Relaxed surfaces of Sc5Zr11B30HgBi (P3m1)

Miller indices refer to the conventional cell with roughly a = 3.2 Å, c = 61.1 Å. A slab's termination, or an adsorbate's site, needn't be the most stable one. Unless it was free, the lattice is the bulk crystal's, which may come from another functional.

A (0001) slab (30 B, 1 Bi, 1 Hg, 5 Sc and 11 Zr atoms), relaxed in r2SCAN with the first 42 atoms held:
48
Lattice="3.1722 0 0 -1.5861 2.7472 0 0 0 72.9525" pbc="T T F"
B 1.586 0.916 11.73
B 0 1.831 11.744
Zr 0 0 13.529
B 1.586 0.916 15.308
B 0 1.831 15.31
Zr 0 0 17.086
B 1.586 0.916 18.856
B 0 1.831 18.857
Zr 0 0 20.626
B 1.586 0.916 22.413
B 0 1.831 22.414
Sc 0 0 24.167
B 1.586 0.916 25.924
B 0 1.831 25.923
Zr 0 0 27.709
B 1.586 0.916 29.477
B 0 1.831 29.477
Zr 0 0 31.252
B 1.586 0.916 33.026
B 0 1.831 33.025
Zr 0 0 34.793
B 1.586 0.916 36.58
B 0 1.831 36.579
Sc 0 0 38.336
B 1.586 0.916 40.089
B 0 1.831 40.089
Zr 0 0 41.879
B 1.586 0.916 43.643
B 0 1.831 43.643
Zr 0 0 45.406
B 1.586 0.916 47.196
B 0 1.831 47.197
Sc 0 0 48.952
B 1.586 0.916 50.707
B 0 1.831 50.707
Zr 0 0 52.495
B 1.586 0.916 54.264
B 0 1.831 54.263
Zr 0 0 56.032
B 1.586 0.916 57.811
B 0 1.831 57.81
Zr 0 0 59.591
Bi 0 1.831 7.452
Sc 0 0 10.07
B 1.586 0.916 61.392
B 0 1.831 61.388
Sc 0 0 63.06
Hg 0 1.831 65.541

A (01-17) slab (120 B, 4 Bi, 4 Hg, 20 Sc and 44 Zr atoms), relaxed in r2SCAN with the first 97 atoms held:
192
Lattice="3.1722 0 0 -1.5861 63.9968 0 0 0 28.7554" pbc="T T F"
Zr 0 3.403 11.744
Sc 1.586 48.855 11.826
B 0 9.025 11.893
B 1.586 23.927 11.999
B 1.586 54.47 11.977
B 1.586 5.36 12.087
B 1.586 35.892 12.069
Sc 1.586 10.974 12.239
B 0 50.805 12.172
Zr 0 56.438 12.317
B 1.586 16.591 12.39
Zr 0 37.883 12.402
Bi 0 31.582 12.467
B 0 43.514 12.548
B 0 62.07 12.463
B 0 12.923 12.585
Zr 0 18.553 12.732
B 1.586 39.857 12.741
B 1.586 58.405 12.658
Sc 0 0.023 12.809
B 0 24.211 12.869
Zr 1.586 45.477 12.89
B 0 5.635 12.961
B 1.586 51.081 13.045
B 1.586 20.524 13.071
B 1.586 1.97 13.155
Sc 1.586 26.059 13.247
B 0 47.458 13.226
Zr 1.586 7.592 13.304
Hg 0 28.638 13.395
Sc 0 34.593 13.439
Zr 0 53.059 13.382
B 1.586 13.198 13.459
B 0 58.68 13.531
B 0 9.575 13.64
B 0 40.13 13.615
B 1.586 55.02 13.724
Zr 0 15.179 13.795
B 1.586 36.456 13.812
B 0 20.8 13.944
Zr 1.586 60.64 13.874
B 0 2.246 14.029
Zr 1.586 42.101 13.954
B 1.586 17.141 14.137
B 1.586 47.732 14.1
B 0 62.62 14.21
Zr 1.586 22.773 14.283
B 0 44.066 14.295
Zr 1.586 4.228 14.364
Sc 0 49.68 14.446
B 1.586 9.85 14.513
B 0 24.753 14.619
B 0 55.295 14.597
B 0 6.186 14.708
B 0 36.718 14.69
B 1.586 51.631 14.792
Sc 0 11.799 14.859
Zr 1.586 57.263 14.937
B 0 17.416 15.01
Zr 1.586 38.708 15.023
Bi 1.586 32.408 15.087
B 1.586 62.895 15.083
B 1.586 13.748 15.205
B 1.586 44.34 15.169
B 0 59.23 15.278
Sc 1.586 0.849 15.429
Zr 1.586 19.378 15.352
B 0 40.682 15.361
B 1.586 25.037 15.489
Zr 0 46.303 15.51
B 1.586 6.461 15.581
B 0 21.349 15.691
B 0 51.906 15.665
B 0 2.796 15.776
B 1.586 48.283 15.846
Zr 0 8.418 15.925
Sc 0 26.884 15.868
Hg 1.586 29.464 16.015
Zr 1.586 53.885 16.002
B 0 14.023 16.079
Sc 1.586 35.418 16.059
B 1.586 40.955 16.235
B 1.586 59.505 16.151
B 1.586 10.401 16.26
B 0 55.846 16.344
Zr 1.586 16.005 16.415
B 0 37.282 16.432
Zr 0 61.466 16.494
B 1.586 3.071 16.649
B 1.586 21.625 16.564
Zr 0 42.927 16.574
B 0 48.558 16.72
B 0 17.966 16.757
B 1.586 63.445 16.83
Zr 0 23.598 16.903
B 1.586 44.891 16.915
Zr 0 5.054 16.985
B 1.586 38.381 7.801
Zr 0 51.489 8.229
B 0 38.557 8.263
B 0 46.005 8.341
Zr 0 13.616 8.644
B 1.586 53.239 8.609
Zr 1.586 40.589 8.729
B 0 8.124 8.754
B 1.586 46.132 8.793
B 1.586 34.877 8.941
B 1.586 15.371 9.019
Zr 1.586 2.634 9.186
B 1.586 8.248 9.206
B 0 42.335 9.212
Sc 0 48.171 9.238
B 0 53.628 9.315
B 0 61.158 9.321
B 0 35.015 9.414
B 0 4.389 9.555
B 1.586 50.058 9.602
Sc 0 10.289 9.657
B 0 15.765 9.724
Zr 1.586 55.605 9.695
Zr 1.586 37.074 9.767
B 1.586 61.285 9.774
B 1.586 42.674 9.931
B 1.586 12.179 10.015
Zr 1.586 17.746 10.108
B 0 39.089 10.091
B 0 57.418 10.125
Sc 0 63.315 10.223
B 1.586 4.76 10.292
Zr 0 44.61 10.263
B 0 50.318 10.435
B 0 19.575 10.548
B 0 1.208 10.569
B 1.586 46.665 10.607
Zr 0 6.709 10.663
B 0 12.441 10.849
Zr 1.586 52.247 10.824
B 1.586 57.796 10.846
Sc 1.586 33.691 10.882
B 1.586 8.774 11.022
B 1.586 39.338 10.964
B 0 54.208 11.095
Zr 1.586 14.372 11.235
B 0 35.6 11.205
Zr 0 59.748 11.228
B 1.586 19.973 11.257
B 1.586 1.473 11.408
Zr 0 41.272 11.394
B 0 16.332 11.506
B 0 46.924 11.471
Zr 0 22.01 11.649
B 1.586 61.814 11.592
B 1.586 43.236 11.693
Sc 1.586 50.404 17.047
B 0 10.625 17.103
B 1.586 56.24 17.098
B 1.586 25.546 17.269
B 1.586 37.552 17.285
B 1.586 7.049 17.367
Sc 1.586 12.512 17.454
B 1.586 18.365 17.512
Zr 0 39.522 17.544
B 0 52.424 17.489
Zr 0 58.063 17.545
B 0 45.265 17.67
B 0 63.671 17.67
B 0 14.534 17.9
B 1.586 52.556 17.95
Sc 0 1.558 18.025
Zr 0 20.179 17.967
B 1.586 60.057 17.964
B 0 7.417 18.107
B 0 25.861 18.123
Bi 0 33.352 18.054
Zr 1.586 47.039 18.053
B 1.586 14.664 18.359
B 1.586 22.191 18.388
Sc 1.586 27.753 18.444
B 1.586 3.586 18.47
Zr 1.586 9.177 18.477
B 0 60.448 18.68
Hg 0 30.305 18.791
Sc 0 36.394 18.774
B 0 3.716 18.928
Zr 1.586 62.216 19.049
B 0 22.591 19.097
Zr 1.586 24.402 19.543
B 0 26.439 19.848
B 1.586 26.811 20.559
Bi 1.586 34.69 20.887
Sc 0 28.322 21.305
Hg 1.586 31.003 21.617

A (10-17) slab (120 B, 4 Bi, 4 Hg, 20 Sc and 44 Zr atoms), relaxed in r2SCAN with the first 116 atoms held:
192
Lattice="3.1722 0 0 1.5861 63.9968 0 0 0 29.8442" pbc="T T F"
B 1.586 13.198 11.745
Zr 3.172 53.059 11.822
Zr 1.586 7.592 11.899
B 1.586 1.97 12.048
Sc 1.586 26.059 11.956
B 3.172 47.457 11.977
B 1.586 20.525 12.133
B 3.172 5.635 12.243
B 1.586 51.08 12.159
B 3.172 24.202 12.332
Zr 1.586 45.477 12.314
Sc 3.172 0.023 12.395
Zr 3.172 18.553 12.472
B 1.586 39.855 12.463
B 1.586 58.405 12.546
B 3.172 12.923 12.619
B 3.172 43.515 12.656
B 3.172 62.07 12.741
B 1.586 16.59 12.814
Zr 3.172 37.883 12.801
Zr 3.172 56.438 12.886
Sc 1.586 10.974 12.965
B 3.172 50.805 13.032
B 1.586 5.36 13.116
B 1.586 35.906 13.139
B 1.586 23.936 13.208
B 1.586 54.47 13.227
B 3.172 9.025 13.311
Sc 1.586 48.855 13.378
Zr 3.172 3.403 13.46
Zr 3.172 21.947 13.541
B 1.586 43.239 13.529
Hg 3.172 28.088 13.556
B 1.586 61.794 13.614
B 3.172 16.315 13.687
B 3.172 46.907 13.724
B 1.586 1.42 13.795
B 1.586 19.973 13.88
Zr 3.172 41.276 13.87
Zr 1.586 14.354 14.029
B 3.172 35.617 14.008
Zr 3.172 59.815 13.95
B 3.172 54.195 14.1
B 1.586 8.749 14.184
B 1.586 39.307 14.21
B 1.586 57.854 14.293
B 3.172 12.372 14.365
Sc 1.586 33.767 14.385
Zr 1.586 52.233 14.442
Zr 3.172 6.767 14.52
Bi 3.172 31.032 14.483
Sc 3.172 25.233 14.577
B 1.586 46.632 14.598
B 3.172 1.145 14.669
B 3.172 19.699 14.753
B 3.172 50.255 14.779
B 1.586 4.81 14.863
Zr 3.172 44.652 14.934
B 1.586 23.377 14.952
Sc 3.172 63.194 15.015
Zr 1.586 17.727 15.092
B 3.172 39.029 15.083
B 1.586 12.097 15.239
B 3.172 57.579 15.166
B 1.586 42.69 15.276
B 3.172 15.765 15.434
Zr 1.586 37.057 15.422
B 1.586 61.244 15.361
Zr 1.586 55.612 15.507
Sc 3.172 10.148 15.585
B 3.172 4.535 15.737
B 1.586 49.98 15.652
B 3.172 23.111 15.828
B 3.172 35.08 15.759
B 3.172 53.644 15.847
B 1.586 8.199 15.931
Sc 3.172 48.029 15.998
Zr 1.586 2.577 16.08
B 3.172 42.413 16.149
Zr 1.586 21.122 16.162
Hg 1.586 27.262 16.176
B 3.172 60.969 16.234
B 1.586 15.49 16.308
B 1.586 46.082 16.345
B 3.172 0.595 16.415
B 3.172 19.148 16.5
Zr 1.586 40.45 16.491
Zr 3.172 13.528 16.65
B 1.586 34.791 16.628
Zr 1.586 58.989 16.571
B 1.586 53.369 16.72
B 3.172 7.924 16.804
B 3.172 38.481 16.83
B 3.172 57.029 16.913
B 1.586 11.547 16.986
Sc 3.172 32.942 17.005
Zr 1.586 5.941 17.14
Bi 1.586 30.206 17.104
Zr 3.172 51.408 17.062
Sc 1.586 24.408 17.197
B 3.172 45.806 17.218
B 1.586 0.319 17.289
B 1.586 18.874 17.374
B 1.586 49.429 17.399
B 3.172 3.984 17.483
B 3.172 22.551 17.572
Zr 1.586 43.826 17.554
Sc 1.586 62.369 17.635
Zr 3.172 16.902 17.713
B 1.586 38.204 17.703
B 1.586 56.754 17.787
B 3.172 11.272 17.859
B 3.172 41.864 17.896
Zr 3.172 36.232 18.042
B 1.586 14.939 18.054
Zr 3.172 54.787 18.127
B 3.172 63.58 7.88
B 1.586 63.438 8.316
B 3.172 10.535 8.436
Zr 3.172 61.34 8.724
B 1.586 10.391 8.872
B 1.586 21.426 8.933
B 3.172 48.411 8.854
B 1.586 59.572 9.185
Zr 3.172 8.293 9.274
B 1.586 48.271 9.293
B 3.172 21.25 9.402
B 1.586 6.506 9.732
Zr 3.172 46.174 9.693
Sc 1.586 0.895 9.842
Zr 1.586 19.225 9.85
B 3.172 59.202 9.888
B 1.586 24.9 10.028
B 1.586 44.392 10.143
B 1.586 62.88 10.124
B 3.172 17.445 10.315
Zr 1.586 57.234 10.267
B 3.172 6.153 10.441
Sc 3.172 11.843 10.402
B 3.172 24.761 10.519
B 1.586 9.831 10.68
B 3.172 55.402 10.702
Sc 3.172 49.72 10.815
Zr 1.586 4.239 10.877
Zr 1.586 22.731 10.898
B 3.172 44.027 10.855
B 1.586 17.101 11.026
B 3.172 62.599 10.98
B 1.586 47.719 11.106
B 3.172 2.248 11.226
B 3.172 20.737 11.231
Zr 1.586 42.06 11.258
Zr 3.172 15.191 11.442
B 1.586 55.015 11.405
Zr 1.586 60.641 11.373
B 3.172 9.553 11.54
B 3.172 40.248 11.716
B 3.172 58.658 11.662
Sc 1.586 9.282 18.148
B 1.586 3.659 18.226
B 3.172 49.162 18.271
B 1.586 22.275 18.426
B 1.586 34.275 18.409
B 1.586 52.845 18.523
B 1.586 41.476 18.648
Sc 1.586 47.165 18.56
Zr 3.172 1.884 18.699
Zr 3.172 20.318 18.69
B 3.172 14.611 18.801
Hg 3.172 26.4 18.863
Zr 3.172 39.643 19.111
B 3.172 63.8 19.125
B 3.172 52.476 19.232
Zr 1.586 12.823 19.264
B 3.172 33.963 19.259
B 1.586 37.641 19.516
Sc 1.586 32.043 19.617
B 1.586 63.669 19.578
B 3.172 10.729 19.672
Zr 1.586 50.699 19.684
Sc 3.172 23.543 19.819
B 1.586 10.589 20.112
B 3.172 48.606 20.084
Bi 3.172 29.26 20.172
B 3.172 37.236 20.23
B 1.586 48.463 20.524
Zr 1.586 35.428 20.682
B 3.172 33.415 20.99
Hg 1.586 25.507 21.655
B 1.586 33.077 21.701
Sc 3.172 31.577 22.556
Bi 1.586 28.889 23.245

A (10-16) slab (120 B, 4 Bi, 4 Hg, 20 Sc and 44 Zr atoms), relaxed in r2SCAN with the first 107 atoms held:
192
Lattice="3.1722 0 0 0 63.2256 0 0 0 29.3243" pbc="T T F"
B 1.586 43.488 11.72
B 0 47.161 11.764
B 0 54.458 11.837
B 1.586 58.122 11.878
B 1.586 2.193 11.951
B 0 5.863 11.994
B 0 13.16 12.067
B 1.586 16.832 12.11
Zr 0 41.541 12.143
B 1.586 24.188 12.2
Zr 1.586 52.513 12.26
Sc 0 0.262 12.378
Hg 0 28.351 12.375
Sc 1.586 11.227 12.494
B 0 35.892 12.515
Zr 0 22.215 12.615
B 1.586 39.587 12.564
B 1.586 46.922 12.647
B 0 50.55 12.679
B 0 57.884 12.762
B 1.586 61.553 12.804
B 1.586 5.625 12.878
B 0 9.294 12.92
B 0 16.594 12.994
B 1.586 20.257 13.035
Sc 1.586 34.06 12.968
Zr 0 44.958 13.066
Bi 0 31.331 13.18
Zr 1.586 55.932 13.184
Zr 0 3.683 13.302
Zr 1.586 14.648 13.418
B 0 39.346 13.447
Sc 0 25.541 13.513
B 1.586 43.011 13.489
B 1.586 50.311 13.563
B 0 53.98 13.605
B 1.586 1.716 13.719
B 0 61.315 13.689
B 1.586 9.055 13.804
B 0 12.682 13.835
B 0 20.019 13.919
Zr 1.586 37.39 13.868
B 1.586 23.702 13.965
Sc 0 48.376 13.989
Zr 1.586 59.351 14.107
Zr 0 7.088 14.222
Zr 1.586 18.063 14.34
B 0 35.428 14.286
B 0 42.772 14.372
B 1.586 46.445 14.416
B 1.586 53.742 14.489
B 0 57.406 14.53
B 0 1.477 14.603
B 1.586 5.147 14.646
B 1.586 12.444 14.719
B 0 16.116 14.762
Zr 1.586 40.824 14.795
B 0 23.472 14.852
Zr 0 51.796 14.912
Hg 1.586 27.635 15.027
Sc 1.586 62.772 15.031
Sc 0 10.511 15.146
B 1.586 35.176 15.167
B 0 38.871 15.216
Zr 1.586 21.499 15.267
B 0 46.206 15.3
B 1.586 49.833 15.331
B 1.586 57.167 15.414
B 0 4.908 15.53
B 0 60.837 15.457
B 1.586 8.578 15.572
B 1.586 15.878 15.647
Sc 0 33.344 15.62
B 0 19.541 15.687
Zr 1.586 44.242 15.718
Bi 1.586 30.615 15.832
Zr 0 55.216 15.836
Zr 1.586 2.967 15.954
Zr 0 13.932 16.07
B 1.586 38.63 16.1
B 0 42.295 16.141
Sc 1.586 24.825 16.166
B 0 49.595 16.215
B 1.586 53.264 16.257
B 1.586 60.598 16.341
B 0 1 16.372
B 0 8.339 16.456
B 1.586 11.966 16.487
Zr 0 36.674 16.52
B 1.586 19.303 16.572
B 0 22.986 16.618
Sc 1.586 47.66 16.641
Zr 0 58.635 16.759
Zr 1.586 6.372 16.874
B 1.586 34.712 16.939
Zr 0 17.346 16.992
B 1.586 42.055 17.025
B 0 45.729 17.068
B 0 53.025 17.141
B 1.586 56.69 17.182
B 1.586 0.761 17.256
B 0 4.431 17.298
B 0 11.728 17.372
B 1.586 15.4 17.415
Zr 0 40.108 17.447
B 1.586 22.756 17.504
Zr 1.586 51.08 17.565
B 1.586 62.858 7.887
B 0 10.606 7.999
B 1.586 21.503 8.039
B 0 62.735 8.328
B 1.586 10.479 8.442
B 0 21.347 8.511
Zr 1.586 60.653 8.822
Zr 0 8.404 8.94
B 1.586 25.073 9.033
Zr 1.586 19.336 9.053
B 0 58.903 9.356
B 1.586 6.643 9.474
B 0 24.944 9.512
B 1.586 47.752 9.483
B 0 17.587 9.601
Sc 1.586 1.027 9.792
Sc 0 11.994 9.908
Zr 1.586 22.902 9.945
B 0 47.632 9.929
B 1.586 58.565 10.075
B 0 6.315 10.188
B 0 62.254 10.156
B 1.586 9.993 10.27
B 1.586 17.269 10.315
B 0 20.9 10.352
Zr 1.586 45.552 10.423
Zr 0 56.61 10.547
Zr 1.586 4.415 10.689
Zr 0 15.377 10.803
Sc 1.586 26.328 10.922
B 0 43.806 10.963
B 1.586 62.01 11.023
B 0 2.438 11.118
B 0 9.751 11.139
B 1.586 54.803 11.073
B 1.586 13.403 11.235
B 1.586 20.69 11.237
B 0 24.434 11.322
Sc 1.586 49.138 11.392
Zr 0 60.07 11.497
Zr 1.586 7.809 11.613
Zr 0 18.769 11.736
B 1.586 36.054 11.986
Sc 0 62.009 17.628
Sc 1.586 9.751 17.743
Hg 0 26.874 17.74
Zr 0 20.802 17.828
B 0 34.422 17.811
B 1.586 38.185 17.895
B 1.586 45.477 17.904
B 0 56.345 17.947
B 0 49.137 18.005
B 1.586 4.131 18.057
B 0 15.102 18.174
Sc 1.586 32.585 18.328
Zr 0 43.491 18.346
Zr 1.586 54.539 18.475
Zr 0 2.372 18.596
Zr 1.586 13.335 18.711
Sc 0 24.082 18.829
B 0 37.928 18.771
Bi 0 29.8 18.852
B 1.586 41.573 18.869
B 1.586 48.89 18.874
B 0 52.588 18.959
B 1.586 0.292 19.09
Zr 1.586 35.949 19.124
B 0 11.261 19.205
Sc 0 46.889 19.232
B 0 0.17 19.535
B 0 34.035 19.628
B 0 41.212 19.589
B 1.586 11.138 19.651
B 1.586 52.253 19.687
Zr 1.586 39.402 20.11
Zr 0 50.495 20.218
B 1.586 33.766 20.464
Hg 1.586 26.162 20.576
B 0 37.439 20.575
B 1.586 48.407 20.701
Sc 0 32.012 21.129
B 0 48.282 21.139
B 1.586 37.072 21.284
Zr 0 35.34 21.755
Bi 1.586 29.405 21.958

A (10-18) slab (120 B, 4 Bi, 4 Hg, 20 Sc and 44 Zr atoms), relaxed in r2SCAN with the first 118 atoms held:
192
Lattice="3.1722 0 0 0 64.8753 0 0 0 29.9968" pbc="T T F"
Sc 1.586 48.542 11.761
B 1.586 54.159 11.836
Zr 0 40.95 11.947
B 0 19.355 11.958
Sc 0 24.891 12.004
B 0 46.582 12.028
B 1.586 11.74 12.135
Zr 1.586 17.371 12.216
B 1.586 38.968 12.206
B 0 4.163 12.327
B 1.586 23.022 12.304
Sc 0 9.778 12.402
B 0 15.396 12.479
B 1.586 61.462 12.519
Zr 1.586 2.193 12.591
B 1.586 7.817 12.67
B 0 53.849 12.698
B 0 0.199 12.846
Zr 0 59.47 12.775
B 1.586 46.272 12.89
Zr 1.586 51.875 12.961
B 1.586 57.497 13.038
B 0 38.656 13.067
Zr 0 44.28 13.146
B 0 22.72 13.169
B 0 49.885 13.217
B 1.586 15.086 13.34
Zr 1.586 36.672 13.326
Zr 1.586 20.719 13.422
B 1.586 42.306 13.408
B 0 7.506 13.531
Zr 0 13.112 13.603
B 0 34.683 13.583
B 0 18.734 13.68
Hg 1.586 26.855 13.685
B 1.586 64.764 13.708
Zr 1.586 5.512 13.786
B 1.586 11.119 13.859
B 0 57.187 13.9
Sc 0 62.804 13.976
B 0 3.543 14.051
B 1.586 49.575 14.079
Zr 1.586 55.208 14.161
B 1.586 60.841 14.242
B 0 41.994 14.269
Sc 0 47.611 14.345
B 1.586 34.359 14.44
B 0 53.228 14.421
B 1.586 18.424 14.542
Zr 1.586 40.019 14.531
Sc 1.586 23.961 14.589
B 1.586 45.652 14.613
B 0 10.809 14.72
Bi 1.586 29.759 14.73
Sc 0 32.496 14.742
Zr 0 16.44 14.801
B 0 38.038 14.791
B 1.586 3.232 14.912
B 0 22.091 14.889
Sc 1.586 8.847 14.987
B 1.586 14.465 15.063
B 0 60.531 15.104
Zr 0 1.263 15.176
B 0 6.886 15.254
B 1.586 52.918 15.283
Zr 1.586 58.54 15.36
B 1.586 64.143 15.431
B 0 45.341 15.474
Zr 0 50.945 15.545
B 0 56.567 15.623
B 1.586 37.725 15.652
Zr 1.586 43.349 15.73
B 1.586 21.789 15.754
B 1.586 48.954 15.802
B 0 14.156 15.925
Zr 0 35.741 15.911
Zr 0 19.789 16.007
B 0 41.375 15.993
B 1.586 6.576 16.116
Zr 1.586 12.182 16.188
B 1.586 33.752 16.168
B 1.586 17.803 16.265
Hg 0 25.924 16.269
B 0 63.833 16.293
Zr 0 4.581 16.371
B 0 10.188 16.443
B 1.586 56.257 16.485
B 1.586 2.612 16.635
Sc 1.586 61.873 16.561
B 0 48.644 16.664
Zr 0 54.278 16.745
B 0 59.911 16.827
B 1.586 41.064 16.854
Sc 1.586 46.681 16.93
B 0 33.428 17.025
B 1.586 52.297 17.006
B 0 17.494 17.127
Zr 0 39.088 17.116
Sc 0 23.03 17.174
B 0 44.721 17.198
B 1.586 9.878 17.305
Bi 0 28.828 17.315
Sc 1.586 31.565 17.327
Zr 1.586 15.509 17.386
B 1.586 37.107 17.376
B 0 2.302 17.497
B 1.586 21.16 17.474
Sc 0 7.917 17.572
B 0 13.535 17.648
B 1.586 59.6 17.689
Zr 1.586 0.332 17.761
B 0 51.987 17.867
Zr 0 57.609 17.945
B 0 63.213 18.016
B 1.586 44.41 18.059
Zr 1.586 50.014 18.13
B 0 36.795 18.237
B 1.586 55.636 18.208
B 1.586 9.525 7.871
B 0 9.365 8.302
Zr 1.586 7.256 8.627
B 0 20.385 8.796
B 0 5.472 9.02
B 1.586 20.189 9.258
B 1.586 62.464 9.388
Zr 0 18.148 9.624
B 1.586 5.08 9.708
B 1.586 47.325 9.767
B 0 62.313 9.836
Sc 1.586 10.755 9.888
Zr 0 3.08 9.994
B 1.586 16.35 10.016
B 0 23.812 10.031
B 0 8.735 10.089
B 0 47.177 10.214
Zr 1.586 60.226 10.184
B 1.586 1.305 10.392
B 1.586 23.653 10.516
Zr 1.586 45.084 10.551
B 0 58.448 10.579
B 0 15.978 10.711
Zr 0 21.609 10.812
B 1.586 8.419 10.932
B 0 43.293 10.937
B 0 0.899 11.127
Zr 1.586 14.055 11.054
B 1.586 19.604 11.064
Zr 0 6.451 11.246
B 0 12.052 11.327
B 1.586 58.062 11.277
Sc 1.586 63.787 11.359
B 1.586 4.459 11.459
B 1.586 42.898 11.629
Zr 0 56.068 11.567
B 0 61.751 11.649
B 0 20.85 18.315
Zr 0 42.379 18.295
B 1.586 13.182 18.378
B 0 48.044 18.412
Zr 1.586 18.883 18.501
Zr 1.586 34.802 18.456
B 1.586 40.416 18.657
B 1.586 62.802 18.7
Zr 0 11.382 18.776
B 0 32.835 18.775
Hg 1.586 24.952 18.919
B 0 55.233 18.941
B 1.586 9.29 19.118
Sc 0 61.037 19.101
B 0 39.998 19.345
B 1.586 47.728 19.257
Zr 1.586 53.386 19.319
Sc 0 45.711 19.459
B 0 9.14 19.566
B 1.586 32.49 19.611
B 0 51.406 19.644
Zr 1.586 38.142 19.709
Sc 1.586 22.058 19.76
Sc 0 30.556 19.893
B 0 36.137 20.008
Bi 1.586 27.754 20.341
B 1.586 51.013 20.341
B 1.586 35.702 20.698
Zr 0 49.219 20.727
B 1.586 47.103 21.044
Zr 0 33.891 21.086
B 1.586 31.871 21.319
B 0 46.945 21.474
Hg 0 23.946 21.67
B 0 31.505 22.016
Sc 1.586 29.971 22.809
Bi 0 27.261 23.398

A (01-18) slab (120 B, 4 Bi, 4 Hg, 20 Sc and 44 Zr atoms), relaxed in r2SCAN with the first 105 atoms held:
192
Lattice="3.1722 0 0 0 64.8753 0 0 0 29.0306" pbc="T T F"
B 1.586 4.473 11.687
B 1.586 58.118 11.838
Sc 1.586 63.735 11.762
B 0 12.05 11.879
B 0 0.819 12.03
Zr 0 6.443 11.951
Zr 1.586 14.043 12.135
B 1.586 19.665 12.057
B 1.586 8.437 12.206
B 1.586 35.6 12.159
Zr 0 21.65 12.316
B 0 43.235 12.33
B 0 16.017 12.397
Zr 0 37.603 12.411
B 1.586 50.815 12.52
B 1.586 23.642 12.572
Zr 1.586 45.211 12.592
Bi 0 31.31 12.731
B 1.586 39.589 12.67
B 0 58.428 12.699
B 0 47.203 12.848
Zr 0 52.806 12.777
B 1.586 1.129 12.891
B 1.586 54.779 13.04
Zr 1.586 60.401 12.962
Zr 0 3.124 13.146
B 0 8.747 13.068
B 0 62.392 13.218
Sc 1.586 10.709 13.335
B 1.586 16.327 13.259
B 1.586 5.094 13.41
B 0 23.961 13.43
Zr 0 18.301 13.521
B 0 39.897 13.532
B 0 12.67 13.602
Sc 0 34.357 13.58
Sc 1.586 25.822 13.733
B 1.586 47.513 13.71
B 1.586 20.285 13.78
Hg 0 28.406 13.776
Zr 1.586 41.88 13.791
B 1.586 36.234 13.877
B 0 55.09 13.901
Sc 0 49.473 13.977
B 0 43.857 14.053
B 1.586 62.703 14.08
B 1.586 51.436 14.244
Zr 1.586 57.07 14.162
B 0 5.404 14.272
Sc 0 64.665 14.347
B 0 59.049 14.422
Zr 1.586 7.373 14.536
B 1.586 12.98 14.464
B 1.586 1.75 14.614
B 0 20.596 14.642
Zr 0 14.974 14.719
B 0 36.531 14.744
B 0 9.368 14.791
Zr 1.586 22.581 14.9
B 1.586 44.166 14.915
B 1.586 16.947 14.982
Zr 1.586 38.533 14.996
B 0 51.746 15.105
B 0 24.573 15.156
Zr 0 46.141 15.177
Bi 1.586 32.24 15.315
B 0 40.519 15.254
B 1.586 59.359 15.284
B 1.586 48.134 15.433
Zr 1.586 53.737 15.362
B 0 2.06 15.476
Zr 0 61.332 15.547
B 0 55.71 15.625
Zr 1.586 4.055 15.731
B 1.586 9.678 15.653
B 0 17.258 15.844
B 1.586 63.323 15.803
Sc 0 11.639 15.92
B 0 6.024 15.995
B 1.586 24.892 16.015
Zr 1.586 19.232 16.106
B 1.586 40.827 16.117
B 1.586 13.601 16.187
Sc 1.586 35.288 16.165
Sc 0 26.753 16.318
B 0 48.443 16.294
B 0 21.215 16.365
Hg 1.586 29.336 16.361
Zr 0 42.811 16.376
B 0 37.165 16.462
B 1.586 56.02 16.486
B 1.586 44.787 16.637
Sc 1.586 50.403 16.562
Zr 0 58 16.746
B 0 63.633 16.665
B 0 52.366 16.828
Sc 1.586 0.721 16.931
B 1.586 6.335 16.857
B 0 13.911 17.049
B 1.586 59.979 17.007
Zr 0 8.304 17.121
B 0 2.68 17.199
B 1.586 21.527 17.226
Zr 1.586 15.904 17.304
B 1.586 37.461 17.329
Zr 0 51.051 7.697
B 1.586 37.916 7.794
B 0 45.566 8.026
B 1.586 52.817 8.004
B 0 38.11 8.248
B 1.586 45.71 8.472
Zr 1.586 40.161 8.632
B 0 53.239 8.689
Sc 0 47.768 8.835
B 0 41.924 9.044
Zr 1.586 55.229 8.993
B 1.586 34.46 9.074
B 1.586 49.671 9.125
B 0 57.061 9.372
B 0 34.618 9.541
Zr 0 13.185 9.614
B 1.586 42.293 9.748
Zr 1.586 36.688 9.811
B 1.586 14.97 9.906
B 0 7.705 9.954
Zr 0 44.242 10.001
B 0 49.965 9.95
B 0 38.716 10.053
B 1.586 57.481 10.057
B 1.586 46.313 10.264
Zr 1.586 51.908 10.255
B 1.586 7.851 10.407
B 0 53.883 10.441
Zr 0 59.499 10.361
Zr 1.586 2.276 10.636
B 0 15.392 10.604
Sc 0 9.896 10.77
B 1.586 61.306 10.761
B 0 4.054 10.943
Zr 1.586 17.39 10.942
B 1.586 38.999 10.915
B 1.586 11.791 11.049
Sc 1.586 33.353 11.061
B 0 46.605 11.115
B 0 19.233 11.324
B 0 35.274 11.307
Zr 0 40.95 11.266
B 1.586 54.2 11.294
Sc 1.586 48.558 11.386
B 1.586 42.924 11.486
B 0 61.723 11.483
Zr 0 56.137 11.613
B 0 50.511 11.682
B 1.586 52.559 17.344
B 1.586 10.245 17.378
Zr 0 23.518 17.445
B 0 45.197 17.376
Zr 0 39.446 17.484
B 0 17.933 17.62
Zr 1.586 46.99 17.686
B 0 60.401 17.739
B 1.586 25.478 17.764
B 1.586 2.96 18.062
Zr 1.586 62.202 18.138
B 0 10.547 18.205
Bi 0 33.299 18.238
Zr 0 5.049 18.338
B 1.586 18.339 18.329
B 0 64.2 18.388
Sc 1.586 12.444 18.475
B 1.586 7.006 18.628
B 0 25.825 18.604
Zr 0 20.169 18.696
B 0 14.488 18.844
Sc 0 36.362 18.843
Sc 1.586 27.729 18.852
B 1.586 22.187 19.007
B 1.586 64.567 19.047
Hg 0 30.29 19.099
B 0 7.41 19.348
B 1.586 14.631 19.296
Sc 0 1.434 19.545
Zr 1.586 9.177 19.645
B 0 22.616 19.695
B 1.586 3.55 19.855
Zr 1.586 24.432 20.076
B 0 3.687 20.296
B 0 26.473 20.304
B 1.586 26.874 21.001
Bi 1.586 34.739 21.024
Sc 0 28.416 21.685
Hg 1.586 31.114 21.889
